Li2SrTiO4 (I-42m)

This crystal was built from Li2BaGeO4 (I-42m; itself a constructed crystal) by replacing Ge by Ti, then replacing Ba by Sr.

Our DFT code relaxed the cell in r2SCAN, with our DFT code's soft PAW datasets, plane waves to 500 eV, Gaussian smearing of 0.02 eV. That geometry also served for RPA@r2SCAN (VASP). A copy was also relaxed with the hybrid HSE06 (VASP) and PBEsol (VASP).

Computing times, on virtual CPUs of a shared AMD EPYC server
Method | k-points | One run
r2SCAN (our DFT code) | 7×7×7 | 35 s on 1 CPU
PBEsol (VASP) | 7×7×7 | not given
r2SCAN+SOC (our DFT code) | 7×7×7 | 68 s on 1 CPU
HSE06 (VASP) | 3×3×3 | not given
sX-LDA (VASP) | 3×3×3 | not given
RPA@r2SCAN (VASP) | n/a | not given
PBEsol+DMFT (w2dynamics) | 10×10×10 | not given
One run is the wall time to compute the 8-atom cell from scratch, at fixed geometry with those k-points, plus any analysis of its bands, orbitals and charges, which differs between methods. Semilocal runs correct the energies, forces and stresses of HSE06 (VASP) and sX-LDA (VASP) for a coarse k-mesh, and a single run's time leaves them out. The RPA's time for a cell covers about twenty starts of its program, on the primitive cell and several k-meshes, which count as one run. DMFT's k-points and times are for primitive cells, which can have fewer atoms, and one run covers its bands and all the iterations of its loop.

The RPA's numerical error is about 5 meV per atom in a crystal with a clear gap and 15 in one without, or at times three times that, so it doesn't resolve smaller differences. The HSE06 k-mesh is coarse, which can put its gap about 0.05 eV off.

The crystal is tetragonal (I-42m). Its primitive cell in extended XYZ format, in Å:
8
Lattice="3.4042 0 3.7568 3.4042 0 -3.7568 -3.4042 3.7568 0" pbc="T T T"
Li 1.702 1.878 1.878
Li 1.702 1.878 -1.878
O 2.344 1.485 0
O 4.464 0 -1.485
O -1.06 2.272 0
O 4.464 0 1.485
Ti 3.404 0 0
Sr 0 0 0

Sr has 8 O at 2.51 to 2.77 Å; Li has 4 O at 2.02 Å; Ti has 4 O at 1.82 Å.

Property | r2SCAN | HSE06 | PBEsol | RPA@r2SCAN
Band gap (eV) | 5.25 | 6.56 | 4.66 | n/a
Formation energy (eV/atom) | −2.923 | −2.828 | −2.781 | −2.893
Volume per atom (Å³) | 12.01 | 12.05 | 11.88 | n/a
Mean static permittivity | 9.6 | n/a | 9.9 | n/a
Bulk modulus (GPa) | n/a | n/a | 85 | n/a
Harmonic-mean electron mass (m_e) | 2.883 | 2.438 | 2.508 | n/a
Harmonic-mean hole mass (m_e) | 2.77 | 2.74 | 2.73 | n/a
Mean electronic permittivity | 3.43 | n/a | 3.72 | n/a

In r2SCAN the gap is nearly direct; the valence edge is mainly O p; the conduction edge is mainly Ti d. Dynamical mean-field theory (PBEsol+DMFT in w2dynamics; U = 4.6 eV and J = 0.57 eV on Ti d; a static U of 8 eV on O p) describes the paramagnet at 600 K. Such results depend on U and J, and a gap is typically 0.6 eV off. The paramagnet is an insulator, whose states are 3% Ti d just below the gap and 83% just above. It has a gap of about 6.0 eV and no large unscreened d moment.

At 0 K, r2SCAN finds no imaginary vibration at the zone centre.